Relaxed point defects in SrAl2O4 (P63)

Each is one defect in a periodic cell, named by the atoms that it adds and removes. Nearby atoms may have rearranged, and its site needn't be the most stable one. Unless it was free, the lattice is the bulk crystal's, which may come from another functional.

One interstitial Mg atom (Al36MgO72Sr18), loosely relaxed in r2SCAN:
127
Lattice="8.9048 0 -8.4006 -4.4524 7.7118 -8.4006 4.4524 7.7118 8.4006" pbc="T T T"
Sr 4.429 7.683 -12.518
O 2.716 8.566 -10.959
Al 3.106 10.275 -10.941
Al 2.884 5.272 -10.832
Al 7.218 7.54 -10.802
O 7.297 11.211 -10.659
O 4.482 5.942 -10.605
O 5.86 8.6 -10.562
O 6.066 3.427 -10.457
O -0.115 8.455 -10.444
Al 6.003 10.228 -9.964
O 4.404 10.945 -9.958
Al 5.811 5.072 -9.879
O 7.285 6.038 -9.879
O 1.62 6.079 -9.933
Al 1.484 7.835 -9.93
Sr 0.204 10.307 -8.455
O 1.978 8.553 -8.406
Mg -1.381 7.601 -8.269
Sr 4.356 7.74 -8.306
O 6.523 9.991 -8.314
Sr 4.527 12.827 -8.281
O 5.269 4.805 -8.242
Sr 0.267 4.893 -8.176
Sr 8.888 5.118 -8.177
O -2.543 6.827 -6.757
Al 1.307 7.852 -6.774
O 8.814 1.824 -6.712
Al 5.779 5.153 -6.615
O 6.04 6.891 -6.573
Al 6.096 10.181 -6.642
O 2.784 6.795 -6.54
O 4.482 9.524 -6.466
O 7.429 14.556 -6.496
O 2.936 12.014 -6.369
O 1.644 4.121 -6.253
O 7.304 4.308 -6.297
O 8.965 6.928 -6.262
O 6.12 11.919 -6.327
O 1.525 9.494 -6.017
Al 3.044 10.318 -5.858
O 6.064 1.682 -5.828
Al 7.543 2.628 -5.818
Al 7.41 7.598 -5.754
Al 7.414 12.967 -5.76
Al 2.838 5.273 -5.685
O 7.344 9.353 -5.721
O 9.031 12.292 -5.72
O 4.471 4.592 -5.606
O -1.803 9.269 -5.582
Al -1.407 7.539 -5.546
O 0.281 7.101 -5.437
Sr 4.564 12.682 -4.37
O 8.155 2.774 -4.184
Sr 8.809 5.147 -4.243
Sr 4.376 7.7 -4.158
O 3.445 10.454 -4.152
O 3.072 14.576 -4.161
O -0.989 3.146 -4.137
O 7.205 7.001 -4.118
Sr 0.061 10.203 -4.134
Sr 9.007 10.356 -4.058
O 6.96 13.288 -4.106
Sr 4.47 2.624 -4.048
O 2.524 5.581 -3.997
O -1.988 6.908 -4.016
Sr 0.077 5.347 -3.779
O 1.592 1.064 -2.691
Al 11.737 5.222 -2.626
Al 2.904 15.328 -2.631
Al -1.321 2.641 -2.494
Al 7.346 7.591 -2.486
Al 3.073 10.326 -2.459
O -0.015 13.641 -2.531
O 11.799 8.607 -2.428
O 6.105 3.54 -2.263
Al 2.93 5.288 -2.335
O 5.953 8.639 -2.3
O 4.507 6.028 -2.157
O -0.124 8.363 -2.227
O 8.854 8.468 -2.23
O 2.826 8.603 -2.219
O 7.354 11.237 -2.155
O 1.625 11.262 -2.09
O 2.944 3.564 -1.971
O 10.56 6.1 -1.656
Al 10.4 7.846 -1.677
O 4.476 11.017 -1.668
Al 1.645 2.438 -1.606
Al 6.036 10.223 -1.591
Al 1.26 12.91 -1.599
O 0.061 3.201 -1.536
Al 5.886 5.133 -1.548
O 1.58 6.081 -1.517
O 7.32 6.137 -1.509
Al 1.414 7.831 -1.527
O 2.565 14.093 -1.395
Sr -0.003 10.369 -0.184
Sr 13.125 7.698 -0.09
Sr 8.905 10.239 -0.1
O 2.066 1.693 -0.012
Sr 4.511 7.706 0.012
O 10.564 8.364 -0.002
O 0.561 12.787 0.01
O 5.396 4.893 0.108
O 1.418 8.41 0.123
O 6.399 9.911 0.1
Al 1.593 2.299 1.637
O 2.743 11.763 1.603
Al 1.37 12.847 1.576
O 1.761 4.049 1.695
Al 10.474 7.88 1.689
Al 5.854 5.131 1.77
O 2.927 6.744 1.782
Al 1.53 7.829 1.765
Al 6.09 10.116 1.822
O 6.037 6.874 1.923
O 9.002 6.963 1.92
O 4.477 9.457 2.04
Al 2.882 5.138 2.503
Al 7.5 7.533 2.617
Al 3.092 10.378 2.622
O 4.506 4.499 2.694
O 7.379 9.278 2.651
O 1.764 9.226 2.795
Sr 4.339 7.68 4.03
O 2.305 5.474 4.126

One interstitial Mg atom (Al36MgO72Sr18, charge +1, atomic moments summing to 0.4 μB), relaxed in r2SCAN:
127
Lattice="8.9048 0 -8.4006 -4.4524 7.7118 -8.4006 4.4524 7.7118 8.4006" pbc="T T T"
Sr 4.377 7.687 -12.427
Al 3.096 10.246 -10.9
Al 2.88 5.304 -10.832
Al 7.26 7.545 -10.844
O -0.13 8.44 -10.571
O 2.79 8.559 -10.587
O 5.887 8.586 -10.567
O 7.316 11.171 -10.579
O 6.039 3.415 -10.508
O 4.483 5.932 -10.52
O 7.304 6.034 -9.951
Al 5.982 10.216 -9.955
O 4.406 10.98 -9.99
Al 5.851 5.047 -9.884
O 1.608 6.073 -9.905
Al 1.375 7.813 -9.843
Mg -1.551 7.501 -8.436
Sr 4.444 7.731 -8.339
O 6.439 9.983 -8.294
Sr 4.471 12.782 -8.254
O 5.44 4.733 -8.219
Sr 8.859 5.148 -8.179
O 1.46 8.488 -8.209
Sr 0.421 4.95 -7.969
O 8.857 1.873 -6.756
O -2.632 6.848 -6.846
Al 5.851 5.131 -6.577
O 2.846 6.694 -6.633
O 6.109 6.869 -6.628
Al 1.517 7.86 -6.562
Al 6.088 10.191 -6.608
O 7.448 14.554 -6.545
O 4.488 9.487 -6.43
O 6.11 11.923 -6.261
O 7.361 4.31 -6.16
O 2.967 11.977 -6.123
O 8.955 6.899 -6.042
O 6.096 1.669 -5.897
O 0.156 6.931 -5.916
O -1.631 9.269 -5.88
Al 7.587 2.603 -5.798
O 1.634 4.145 -5.822
O 7.389 9.371 -5.773
O 9.017 12.29 -5.768
Al 7.414 12.994 -5.756
Al -1.473 7.53 -5.672
Al 7.383 7.62 -5.701
O 4.528 4.573 -5.58
Al 2.94 5.3 -5.582
O 1.738 9.296 -5.579
Al 3.162 10.298 -5.633
Sr 4.612 12.748 -4.261
O -0.976 3.158 -4.16
Sr 4.468 2.576 -4.108
O 8.158 2.577 -4.145
O -1.913 6.989 -4.092
Sr -0.032 10.308 -4.102
Sr 8.99 10.367 -4.086
O 7.02 13.447 -4.104
Sr 8.638 5.163 -3.999
O 2.657 5.883 -3.958
O 6.984 7.181 -4.049
Sr 4.427 7.807 -3.952
O 3.749 10.405 -3.981
Sr 0.149 5.316 -3.904
O 1.596 1.181 -2.916
Al 11.638 5.128 -2.721
O -0.13 13.573 -2.684
Al -1.342 2.639 -2.532
O 11.792 8.595 -2.482
O 6.107 3.55 -2.398
Al 7.315 7.656 -2.398
Al 3.101 10.357 -2.352
Al 2.942 5.352 -2.312
O -0.097 8.384 -2.29
O 7.259 11.26 -2.325
O 8.844 8.503 -2.249
O 1.599 11.267 -2.21
O 2.905 3.604 -2.083
O 2.837 8.641 -2.038
O 4.521 6.01 -1.942
O 5.972 8.661 -1.889
O 10.447 6.075 -1.845
Al 1.596 2.471 -1.741
Al 10.383 7.826 -1.749
Al 1.159 12.897 -1.717
Al 5.968 5.093 -1.553
O 7.408 6.08 -1.634
O 2.345 14.189 -1.581
O 0.017 3.196 -1.544
O 1.559 6.082 -1.517
Al 1.378 7.826 -1.493
Al 6.022 10.364 -1.462
O 4.414 11.059 -1.447
O 2.021 1.612 -0.19
Sr 4.421 2.718 -0.094
Sr 13.093 7.706 -0.135
O 10.575 8.293 -0.063
Sr 8.97 10.221 -0.082
Sr -0.069 10.344 -0.149
O 0.545 12.757 -0.07
Sr 4.393 7.767 0.048
O 5.78 4.643 0.108
O 1.245 8.292 0.189
O 6.52 10.487 0.217
O 1.954 4.008 1.324
Al 1.625 2.293 1.456
Al 1.34 12.84 1.506
Al 10.486 7.856 1.637
O 2.755 11.816 1.615
Al 5.932 5.066 1.783
O 6.054 6.828 1.794
O 2.889 6.739 1.896
O 9.019 6.936 1.864
Al 1.469 7.802 1.853
Al 6.135 10.231 1.91
O 4.523 9.516 1.994
Al 2.855 5.053 2.422
Al 7.499 7.509 2.509
O 7.435 9.253 2.524
O 4.505 4.457 2.582
Al 3.107 10.405 2.595
O 1.789 9.251 2.774
O 2.161 5.032 4.027
Sr 4.359 7.716 3.973
O 7.473 6.868 4.134
Al 7.298 7.677 5.629

One interstitial Li atom (Al36LiO72Sr18, charge +1), loosely relaxed in r2SCAN:
127
Lattice="8.9048 0 -8.4006 -4.4524 7.7118 -8.4006 4.4524 7.7118 8.4006" pbc="T T T"
Sr 4.379 7.649 -12.312
Al 2.905 5.243 -10.754
Al 7.244 7.606 -10.77
O -0.013 8.396 -10.825
O 7.377 11.173 -10.651
Al 3.06 10.205 -10.639
O 6.061 3.426 -10.547
O 4.477 5.923 -10.352
O 5.873 8.614 -10.376
O 7.342 6.041 -9.973
O 4.473 11.055 -9.996
O 1.563 6.006 -9.947
O 2.74 8.63 -9.937
Al 6.061 10.287 -9.892
Al 5.908 5.026 -9.849
Al 1.239 7.714 -9.806
Li -1.524 7.629 -8.335
Sr 4.526 7.682 -8.273
O 5.704 4.65 -8.162
Sr 0.071 5.019 -8.224
O 0.498 7.842 -8.188
O 6.602 10.184 -8.245
Sr 4.596 12.907 -8.227
Sr 8.857 5.083 -8.145
O -2.519 6.847 -6.813
O 8.884 1.904 -6.575
O 2.792 6.839 -6.599
Al 1.323 7.806 -6.604
O 4.488 9.575 -6.558
Al 6.116 10.247 -6.581
Al 5.892 5.089 -6.488
O 6.044 6.845 -6.474
O 8.946 7.02 -6.468
O 2.933 12.062 -6.47
O 1.616 4.185 -6.402
O 7.458 14.602 -6.44
O 1.595 9.5 -6.216
O 6.108 11.967 -6.162
O 6.035 1.739 -5.926
O 7.372 4.304 -5.905
Al 3.081 10.392 -5.926
Al 2.818 5.274 -5.753
O -1.6 9.336 -5.787
Al 7.555 2.571 -5.653
O 4.435 4.589 -5.679
Al 7.46 7.577 -5.734
O 9.035 12.318 -5.728
Al 7.437 13.021 -5.689
O 0.13 7.031 -5.601
Al -1.52 7.593 -5.574
O 7.274 9.329 -5.648
Sr 4.57 12.789 -4.296
O -0.969 3.164 -4.192
Sr 4.49 7.686 -4.165
O 3.417 10.545 -4.215
Sr 4.458 2.662 -4.068
O 2.464 5.589 -4.07
O 7.336 6.995 -4.089
Sr 0.105 10.327 -4.123
Sr 8.994 10.321 -4.071
O -2.068 7.095 -4.007
O 7.073 13.416 -4.018
O 7.939 2.337 -3.943
Sr 8.716 4.999 -3.794
Sr 0.022 5.35 -3.766
O 1.586 1.061 -2.709
Al 11.744 5.169 -2.701
Al 2.886 15.316 -2.685
Al -1.324 2.626 -2.563
O -0.017 13.608 -2.628
Al 7.374 7.592 -2.454
O 11.8 8.593 -2.506
Al 3.092 10.34 -2.511
Al 2.903 5.287 -2.402
O 2.824 8.607 -2.382
O 4.501 5.998 -2.259
O 5.963 8.618 -2.299
O 6.094 3.52 -2.153
O -0.089 8.395 -2.243
O 8.868 8.474 -2.17
O 7.364 11.214 -2.184
O 1.652 11.279 -2.103
O 2.923 3.565 -2.018
O 10.513 6.058 -1.797
Al 10.435 7.814 -1.724
O 4.486 10.986 -1.663
Al 1.614 2.443 -1.649
O 0.027 3.201 -1.57
O 1.57 6.088 -1.564
Al 1.464 7.843 -1.582
Al 6.058 10.206 -1.58
Al 1.275 12.944 -1.648
Al 5.843 5.142 -1.528
O 7.328 6.085 -1.531
O 2.635 14.073 -1.44
Sr 0.109 10.385 -0.159
O 2.026 1.681 -0.073
Sr 8.985 10.203 -0.085
Sr 13.208 7.743 -0.045
Sr 4.444 7.762 0.015
O 10.617 8.262 -0.032
O 0.553 12.843 -0.037
Sr 4.414 2.7 0.066
O 5.271 4.946 0.1
O 1.635 8.438 0.056
O 6.477 9.866 0.083
O 1.967 4.053 1.419
Al 1.345 12.889 1.541
Al 1.643 2.338 1.556
O 2.693 11.78 1.553
Al 5.85 5.196 1.724
Al 1.557 7.868 1.72
Al 10.496 7.894 1.683
O 6.055 6.936 1.797
Al 6.083 10.157 1.769
O 2.94 6.787 1.905
O 9.016 7.009 1.976
O 4.461 9.5 1.969
Al 2.881 5.124 2.475
Al 7.472 7.575 2.594
Al 3.074 10.405 2.571
O 4.546 4.561 2.71
O 1.708 9.297 2.72
O 7.325 9.319 2.688
Sr 4.464 7.716 3.981
O 2.183 5.161 4.075
O 7.329 6.816 4.176

One interstitial Zn atom (Al36O72Sr18Zn, charge +2), loosely relaxed in r2SCAN:
127
Lattice="8.9048 0 -8.4006 -4.4524 7.7118 -8.4006 4.4524 7.7118 8.4006" pbc="T T T"
Sr 4.439 7.659 -12.835
Al 3.118 10.257 -11.192
O 2.731 8.561 -11.144
O 6.052 8.594 -11.059
Al 2.847 5.255 -10.95
O 4.478 5.923 -10.86
Al 7.32 12.895 -10.861
Al 7.549 2.549 -10.774
Al -1.642 7.578 -10.83
O 6.035 3.415 -10.601
O -0.109 8.411 -10.543
O 7.237 11.182 -10.461
O 7.308 6.057 -10.233
Al 5.845 5.09 -10.134
Al 1.507 7.883 -10.105
Al 5.986 10.021 -10.052
O 1.697 6.148 -9.938
O 4.3 10.636 -9.892
Sr 4.531 7.435 -8.496
O 1.979 8.643 -8.508
Sr 8.779 10.264 -8.521
Sr 4.423 2.67 -8.45
O 5.396 5.012 -8.434
O 6.377 9.458 -8.434
Zn 3.082 10.307 -8.389
Sr 0.049 5.087 -8.164
Sr 8.804 5.273 -8.235
Sr -0.18 10.097 -8.11
O -0.042 7.399 -7.044
Al 1.613 7.925 -6.866
Al 5.967 10.131 -6.86
O 4.202 9.79 -6.845
O 6.202 11.86 -6.812
Al 5.755 5.114 -6.714
O 8.779 1.742 -6.636
O 2.815 6.709 -6.628
O -2.873 6.833 -6.475
O 5.898 6.848 -6.477
O 7.333 14.523 -6.494
O 7.271 4.303 -6.407
O 8.854 7.024 -6.138
O 4.387 4.342 -5.953
O 1.504 4.204 -5.885
Al -1.403 7.636 -5.942
Al 7.548 2.675 -5.831
O -1.706 9.383 -5.789
O 1.602 9.364 -5.847
Al 7.257 12.883 -5.84
O 6.099 1.698 -5.742
Al 2.907 5.241 -5.666
Al 7.256 7.615 -5.683
O 7.039 9.353 -5.719
O 2.781 11.997 -5.706
O 8.893 12.25 -5.701
Al 3.068 10.29 -5.573
O 8.353 2.898 -4.277
Sr 8.947 5.286 -4.276
O -1.033 7.063 -4.341
O 6.692 13.069 -4.188
Sr 4.356 2.555 -4.083
Sr -0.129 10.331 -4.085
Sr 8.822 10.329 -4.084
O 2.912 5.719 -3.972
O 7.064 7.069 -4.024
O 3.82 10.066 -4.05
Sr 4.546 7.649 -3.887
Sr 4.262 12.856 -3.882
Sr 0.171 4.974 -3.838
Al -1.419 7.573 -2.712
O 6.167 3.564 -2.559
Al 7.357 7.598 -2.379
Al 3.156 10.203 -2.423
O 1.68 11.166 -2.358
Al 2.979 5.253 -2.274
O 8.877 8.46 -2.315
O 1.421 0.912 -2.228
O 2.799 3.515 -2.203
O -0.012 8.52 -2.215
O 7.365 11.248 -2.169
O 0.007 13.581 -2.185
O 2.957 8.518 -2.001
O 5.999 8.639 -1.959
O 11.812 8.56 -1.998
O 10.445 6.062 -1.737
O 4.513 5.772 -1.585
O 1.55 6.055 -1.618
O 4.449 11.076 -1.624
Al 1.42 12.731 -1.567
O 2.85 13.751 -1.574
Al 1.522 2.518 -1.541
O -0.031 3.352 -1.529
Al 6.055 4.938 -1.484
O 7.369 6.083 -1.507
Al 1.433 7.809 -1.507
Al 10.307 7.805 -1.544
Al 6.037 10.334 -1.481
Sr 0.073 15.367 -0.006
O 1.952 2.101 0.084
O 6.295 4.136 0.13
Sr 4.427 7.789 0.104
O 1.001 12.445 0.106
O 10.004 8.111 0.158
O 1.272 8.285 0.157
O 6.435 10.397 0.214
Sr 9.004 5.513 0.262
O 6.168 6.675 1.618
Al 1.461 2.472 1.713
Al 5.956 4.944 1.723
Al 1.44 7.874 1.833
Al 1.379 12.791 1.785
O 1.468 4.222 1.941
O 2.85 6.819 1.911
Al 10.369 7.861 1.864
O 4.415 9.508 1.914
Al 6.006 10.26 1.895
O 4.362 4.34 2.121
O 2.886 11.986 2.179
O 8.976 6.92 2.396
Al 2.852 5.172 2.481
O 7.221 9.244 2.633
Al 7.34 7.498 2.674
O 1.626 9.365 2.721
Al 3.095 10.334 2.724
O 2.639 5.312 4.211
O 6.998 7.017 4.321
Sr 4.39 7.731 4.348
O 3.668 10.351 4.382

One interstitial Zn atom (Al36O72Sr18Zn), loosely relaxed in r2SCAN:
127
Lattice="8.9048 0 -8.4006 -4.4524 7.7118 -8.4006 4.4524 7.7118 8.4006" pbc="T T T"
Sr 4.442 7.742 -12.563
Al -1.55 7.576 -10.874
Al 7.341 7.58 -10.854
Al 3.151 10.349 -10.928
Al 7.365 12.987 -10.896
Al 2.882 5.311 -10.841
O 5.978 8.682 -10.7
O 6.086 3.487 -10.63
O 4.497 5.975 -10.646
O -0.041 8.463 -10.61
O 2.896 8.626 -10.593
O 7.432 11.25 -10.57
O 4.581 11.231 -10.337
Al 5.844 5.09 -9.958
Al 6.037 10.306 -10.05
O 1.644 6.115 -9.897
Al 1.466 7.853 -9.927
O 7.223 6.164 -9.826
Sr 8.828 10.309 -8.517
Sr 4.638 7.571 -8.418
O 5.299 4.834 -8.309
O 1.346 8.396 -8.253
O 6.314 10.006 -8.342
Sr 4.544 12.887 -8.268
Sr 0.019 5.21 -8.184
Sr 8.913 5.157 -8.203
Zn 2.947 10.201 -8.238
Al 5.809 5.091 -6.654
O 8.846 1.748 -6.624
O 2.919 6.765 -6.636
O 6.101 6.819 -6.575
O -2.869 6.857 -6.557
Al 1.535 7.848 -6.596
Al 6.053 10.165 -6.617
O 7.362 14.492 -6.561
O 7.306 4.229 -6.351
O 1.596 4.183 -6.301
O 8.999 6.918 -6.259
O 4.508 9.415 -6.262
O 6.041 11.888 -6.25
O 0.06 6.965 -6.206
O 2.846 11.981 -6.109
O 6.034 1.633 -5.806
Al 7.517 2.561 -5.843
Al 2.896 5.249 -5.765
Al 7.448 7.562 -5.752
O 7.385 9.317 -5.847
O 4.477 4.507 -5.684
Al -1.52 7.574 -5.717
O -1.68 9.318 -5.69
O 8.92 12.214 -5.677
Al 7.337 12.96 -5.728
O 1.759 9.254 -5.566
Al 3.155 10.319 -5.567
Sr 8.872 5.046 -4.274
Sr 0.045 5.181 -4.295
Sr 4.491 12.865 -4.269
O 8.081 2.631 -4.204
Sr 4.448 2.571 -4.089
O 2.478 5.707 -4.117
O -1.691 6.96 -4.081
O 7.256 7.011 -4.099
Sr 4.458 7.741 -4.099
Sr 8.922 10.277 -4.073
O 6.913 13.42 -4.09
Sr 0.029 10.298 -4.039
O 3.736 10.537 -3.942
Al -1.309 2.614 -2.513
Al 2.874 5.313 -2.452
Al 7.37 7.588 -2.452
O 1.524 0.95 -2.373
O 11.807 8.594 -2.399
O 0.084 13.648 -2.388
O 6.101 3.559 -2.336
O 6 8.677 -2.29
Al 3.158 10.311 -2.316
O 2.839 3.563 -2.2
O 4.484 5.966 -2.201
O -0.043 8.435 -2.213
O 8.893 8.439 -2.201
O 2.916 8.575 -2.182
O 7.317 11.278 -2.182
O 1.639 11.169 -2.097
Al 1.545 2.515 -1.597
Al 10.445 7.839 -1.615
O -0.029 3.269 -1.514
Al 5.87 5.117 -1.54
O 1.618 6.096 -1.513
O 10.653 6.108 -1.485
Al 1.469 7.843 -1.522
Al 6.055 10.242 -1.508
Al 1.376 12.82 -1.548
O 2.796 13.852 -1.461
O 7.274 6.159 -1.446
O 4.464 10.953 -1.34
Sr 4.328 2.62 -0.238
Sr 8.956 10.26 -0.163
O 2.015 2.115 0.047
Sr 4.495 7.703 0.02
O 10.542 8.426 0.031
Sr -0.004 15.39 -0.022
O 5.382 4.799 0.117
O 1.441 8.41 0.13
O 6.584 9.853 0.117
O 0.75 12.623 0.083
Al 1.566 2.411 1.713
Al 10.44 7.857 1.679
Al 1.317 12.839 1.727
Al 5.804 5.082 1.797
O 2.936 6.768 1.839
Al 1.545 7.847 1.778
O 4.432 9.502 1.844
Al 6.059 10.163 1.757
O 6.006 6.828 1.899
O 1.576 4.148 2.019
O 8.937 6.989 1.981
O 2.822 11.964 2
Al 2.849 5.205 2.628
Al 7.407 7.565 2.642
Al 3.112 10.343 2.624
O 4.435 4.461 2.697
O 1.71 9.3 2.748
O 7.218 9.303 2.746
Sr 4.476 7.728 4.16
O 2.374 5.582 4.273
O 7.341 6.973 4.29
O 3.706 10.588 4.255

One interstitial Zn atom (Al36O72Sr18Zn, charge +1, atomic moments summing to 0.6 μB), relaxed in r2SCAN:
127
Lattice="8.9048 0 -8.4006 -4.4524 7.7118 -8.4006 4.4524 7.7118 8.4006" pbc="T T T"
Sr 4.442 7.637 -12.798
Al 3.101 10.221 -11.25
O 2.65 8.54 -11.214
O 6.068 8.569 -11.081
Al 2.832 5.247 -10.928
Al 7.518 2.528 -10.782
O 4.461 5.924 -10.84
Al 7.311 12.935 -10.841
Al -1.645 7.592 -10.688
O 6.01 3.409 -10.631
O 7.243 11.187 -10.624
O -0.126 8.447 -10.425
O 7.288 6.045 -10.202
Al 5.828 5.076 -10.115
Al 1.503 7.878 -10.084
Al 5.999 10.037 -10.129
O 4.328 10.62 -10.039
O 1.662 6.135 -9.939
Sr 4.44 2.625 -8.479
Sr 4.595 7.479 -8.462
O 2.04 8.629 -8.524
O 6.38 9.54 -8.484
Sr 8.783 10.222 -8.543
O 5.355 4.954 -8.426
Zn 3.154 10.388 -8.383
Sr 8.841 15.251 -8.393
Sr 0.089 5.076 -8.153
Sr 8.933 5.186 -8.224
Sr -0.082 10.068 -7.999
O 0.015 7.355 -7.031
Al 1.68 7.901 -6.894
O 8.862 1.817 -6.837
O 2.851 6.641 -6.776
Al 6.025 10.083 -6.838
Al 5.776 5.092 -6.724
O 6.191 11.826 -6.732
O -2.859 6.821 -6.489
O 5.989 6.82 -6.526
O 4.404 9.447 -6.545
O 7.298 4.281 -6.446
O 7.313 14.511 -6.448
O 8.922 6.933 -6.15
O 1.508 4.194 -5.976
Al -1.378 7.605 -5.969
Al 7.599 2.639 -5.935
O 4.417 4.374 -5.88
O -1.66 9.356 -5.945
O 6.127 1.701 -5.83
O 1.664 9.32 -5.842
O 7.254 9.322 -5.839
O 2.836 12.021 -5.816
Al 7.249 12.866 -5.792
Al 2.902 5.245 -5.724
Al 7.344 7.576 -5.724
Al 3.135 10.296 -5.646
O 8.903 12.285 -5.61
O 8.353 2.762 -4.357
Sr 8.909 5.201 -4.252
O -1.043 7.058 -4.35
O 6.662 13.066 -4.157
Sr 4.413 2.515 -4.102
O 2.762 5.908 -4.109
O 7.092 7.073 -4.061
Sr -0.048 10.233 -4.103
Sr 8.838 10.282 -4.082
Sr 4.515 7.747 -4.02
O 3.735 10.223 -4.018
Sr 0.179 4.924 -3.872
Sr 4.231 12.861 -3.875
Al -1.415 7.537 -2.705
O 2.601 3.574 -2.612
O 6.194 3.582 -2.605
Al 2.921 5.303 -2.462
Al 7.327 7.573 -2.401
Al 3.131 10.223 -2.381
O 8.86 8.418 -2.287
O -0.019 8.499 -2.216
O 1.627 11.135 -2.238
O 7.353 11.236 -2.166
O 0.013 13.584 -2.139
O 2.945 8.522 -2.032
O 11.767 8.542 -1.985
O 5.976 8.641 -2.046
O 1.452 0.922 -1.892
O 4.47 5.812 -1.846
O 1.54 6.047 -1.654
Al 1.528 2.653 -1.561
O -0.088 3.354 -1.559
O 10.469 6.013 -1.575
O 4.441 11.045 -1.553
Al 5.965 4.953 -1.529
O 7.305 6.087 -1.483
Al 1.437 7.793 -1.527
Al 10.278 7.753 -1.507
Al 6.033 10.304 -1.49
Al 1.402 12.72 -1.496
O 2.841 13.724 -1.506
Sr 4.457 7.739 0.047
O 2.103 2.877 0.058
O 5.89 4.3 0.12
O 1.281 8.27 0.138
O 9.986 8.088 0.186
O 6.474 10.269 0.193
O 0.912 12.453 0.162
Sr 8.923 5.47 0.343
Al 1.526 2.598 1.689
O 6.116 6.71 1.738
Al 5.884 4.968 1.776
O 2.877 6.767 1.802
Al 1.47 7.831 1.805
Al 1.371 12.778 1.823
Al 10.34 7.835 1.883
O 4.415 9.499 1.872
Al 6.016 10.228 1.869
O 2.875 11.955 2.195
O 1.442 4.248 2.275
O 4.373 4.368 2.446
O 8.945 6.942 2.479
Al 2.853 5.234 2.629
O 1.643 9.312 2.714
O 7.221 9.262 2.671
Al 3.098 10.29 2.71
Al 7.309 7.523 2.759
O 2.579 5.689 4.299
O 6.975 7.118 4.435
Sr 4.386 7.707 4.424
O 3.664 10.282 4.373

One interstitial Fe atom (Al36FeO72Sr18, charge +2, atomic moments summing to 3.8 μB), loosely relaxed in r2SCAN:
127
Lattice="8.9048 0 -8.4006 -4.4524 7.7118 -8.4006 4.4524 7.7118 8.4006" pbc="T T T"
Sr 4.376 7.657 -12.342
O 0.009 8.257 -10.973
Al 7.279 7.576 -10.86
Al 2.913 5.248 -10.793
Al 3.09 10.223 -10.701
O 6.083 3.417 -10.577
O 7.41 11.168 -10.57
O 5.913 8.603 -10.488
O 4.502 5.91 -10.424
O 2.791 8.614 -10.056
O 7.368 6.037 -10.026
O 4.49 11.048 -10.015
Al 5.932 5.029 -9.902
O 1.617 6 -9.894
Al 1.295 7.713 -9.919
Al 6.057 10.253 -9.922
Fe -1.445 7.678 -8.4
Sr 4.586 7.696 -8.323
O 0.516 7.956 -8.299
O 6.509 10.047 -8.254
O 5.72 4.675 -8.21
Sr 8.864 5.148 -8.172
Sr 4.62 12.889 -8.248
Sr 0.287 4.867 -8.131
O -2.57 6.913 -6.882
O 2.743 6.741 -6.798
Al 1.348 7.785 -6.691
O 8.88 1.896 -6.626
Al 6.11 10.208 -6.572
Al 5.9 5.098 -6.531
O 6.086 6.848 -6.535
O 2.941 12.023 -6.471
O 7.441 14.6 -6.471
O 4.497 9.514 -6.43
O 8.982 6.92 -6.17
O 1.597 9.458 -6.24
O 6.134 11.937 -6.19
O 6.039 1.742 -5.96
O 1.544 4.186 -6.015
O 7.377 4.308 -5.957
O -1.56 9.34 -5.859
Al 3.07 10.359 -5.895
O 0.108 6.963 -5.794
Al 7.557 2.58 -5.693
O 4.44 4.572 -5.728
Al 2.858 5.319 -5.734
Al 7.431 7.576 -5.682
O 7.343 9.334 -5.694
O 9.047 12.378 -5.685
Al 7.423 13.033 -5.69
Al -1.505 7.595 -5.623
Sr 4.553 12.752 -4.304
O 3.275 10.507 -4.167
Sr 4.504 2.65 -4.081
O 2.581 5.881 -4.099
O -2.041 7.044 -4.088
Sr 4.515 7.746 -4.061
Sr 9.005 10.336 -4.085
Sr 0.125 10.374 -4.057
O 7.983 2.371 -3.999
O 7.122 7.064 -4.035
O 7.014 13.464 -4.035
Sr 8.709 5.087 -3.88
Sr 0.107 5.284 -3.935
O 1.594 1.026 -2.679
Al 11.75 5.142 -2.681
Al 2.867 15.26 -2.746
O -0.006 13.587 -2.618
Al -1.3 2.604 -2.531
Al 2.936 5.341 -2.457
Al 7.347 7.601 -2.391
O -0.054 8.375 -2.369
O 11.811 8.571 -2.432
Al 3.072 10.337 -2.439
O 7.361 11.21 -2.303
O 6.111 3.513 -2.202
O 2.878 3.595 -2.199
O 4.539 6.006 -2.24
O 8.86 8.472 -2.23
O 2.874 8.611 -2.181
O 5.976 8.62 -2.008
O 1.618 11.234 -2.023
O 10.511 6.053 -1.828
Al 1.635 2.466 -1.698
Al 10.397 7.801 -1.733
O 4.495 11.043 -1.709
Al 5.887 5.124 -1.556
O 1.585 6.064 -1.594
O 7.386 6.054 -1.55
Al 1.427 7.812 -1.573
Al 1.253 12.899 -1.614
O 0.033 3.152 -1.502
Al 6.076 10.297 -1.536
O 2.653 14.024 -1.445
O 2.084 1.723 -0.089
Sr 13.085 7.761 -0.091
Sr 9.02 10.252 -0.079
Sr 0.027 10.355 -0.099
Sr 4.393 7.671 -0.009
O 10.515 8.211 -0.027
O 0.549 12.824 -0.006
O 5.33 4.985 0.079
O 1.374 8.291 0.109
O 6.513 10.376 0.162
Sr 4.418 2.843 0.364
O 1.983 4.06 1.39
Al 1.623 2.362 1.555
Al 1.344 12.904 1.559
Al 5.892 5.214 1.712
Al 10.459 7.874 1.699
O 2.756 11.879 1.662
O 6.051 6.951 1.767
Al 1.513 7.83 1.798
O 4.474 9.53 1.888
Al 6.099 10.216 1.865
O 2.938 6.79 1.95
O 9.01 6.961 2.052
Al 2.891 5.114 2.476
O 4.552 4.48 2.592
Al 7.455 7.545 2.606
Al 3.104 10.409 2.571
O 1.725 9.325 2.685
O 7.326 9.285 2.695
Sr 4.449 7.752 3.995
O 2.233 5.056 4.083
O 7.205 6.723 4.149
O 3.579 10.751 4.228
